Relaxed point defects in Sc3MoN4 (P2/c)

Each is one defect in a periodic cell, named by the atoms that it adds and removes. Nearby atoms may have rearranged, and its site needn't be the most stable one. Unless it was free, the lattice is the bulk crystal's, which may come from another functional.

One interstitial N atom (Mo8N33Sc24, net moment 1 μB), relaxed in r2SCAN with the lattice free:
65
Lattice="3.6731 -6.2844 5.111 3.7002 6.2577 5.0581 -3.6702 -0.0498 10.2717" pbc="T T T"
N 0.373 -0.839 2.595
Mo 1.392 0.67 3.761
Sc 1.296 -2.395 3.913
N 2.206 -3.943 5.106
N 2.292 -0.815 5.092
N -0.467 0.747 5.115
N 2.28 2.299 5.056
Sc 3.236 0.756 6.331
Sc 3.174 3.885 6.343
Sc 3.198 -2.366 6.38
Mo 0.451 -0.712 6.444
Sc 0.472 2.315 6.353
Sc 2.999 -5.502 6.454
N 4.151 -0.838 7.618
N 1.518 0.774 7.577
N 4.162 2.304 7.617
N 1.348 3.899 7.649
N 4.103 -3.959 7.682
N 1.354 -2.375 7.663
N -1.379 -0.843 7.654
Mo -0.242 0.608 8.672
Mo 5.069 0.678 8.842
Sc 5.061 -2.412 8.903
Sc 2.361 -0.835 8.916
Sc 2.322 2.305 8.916
Sc 2.259 5.437 8.949
Sc 2.291 -3.962 8.969
Sc -0.45 -2.379 8.982
N 0.591 -0.863 10.15
N 3.238 -2.381 10.221
N 5.91 -0.84 10.184
N -1.506 0.38 10.207
N 3.233 0.745 10.201
N 0.513 2.295 10.165
N 3.222 3.903 10.201
N 0.418 -3.98 10.25
N -2.758 0.851 10.393
Sc 1.374 0.729 11.443
Sc 1.348 -5.53 11.532
Sc 1.401 -2.377 11.471
Mo 4.086 -0.779 11.532
Sc -1.425 2.233 11.481
Sc 4.094 2.328 11.486
Sc 1.358 3.876 11.484
Mo -1.544 -0.809 11.794
N 2.307 -4.024 12.79
N -0.542 -2.327 12.784
N 2.269 -0.861 12.78
N -0.445 0.728 12.824
N 5 0.757 12.794
N 2.301 2.281 12.759
N -0.47 3.88 12.786
Mo 3.222 0.646 14.007
Sc 0.464 2.28 14.045
Sc 0.354 -3.928 14.06
Sc 3.21 -2.456 14.06
Sc 0.471 -0.833 14.085
Sc 0.476 5.447 14.108
N 1.389 -2.419 15.345
N 4.116 -0.856 15.317
N 1.396 0.727 15.334
N 1.369 3.88 15.375
Sc 2.282 2.294 16.577
Mo 2.294 -0.782 16.65
N 3.234 0.732 17.877
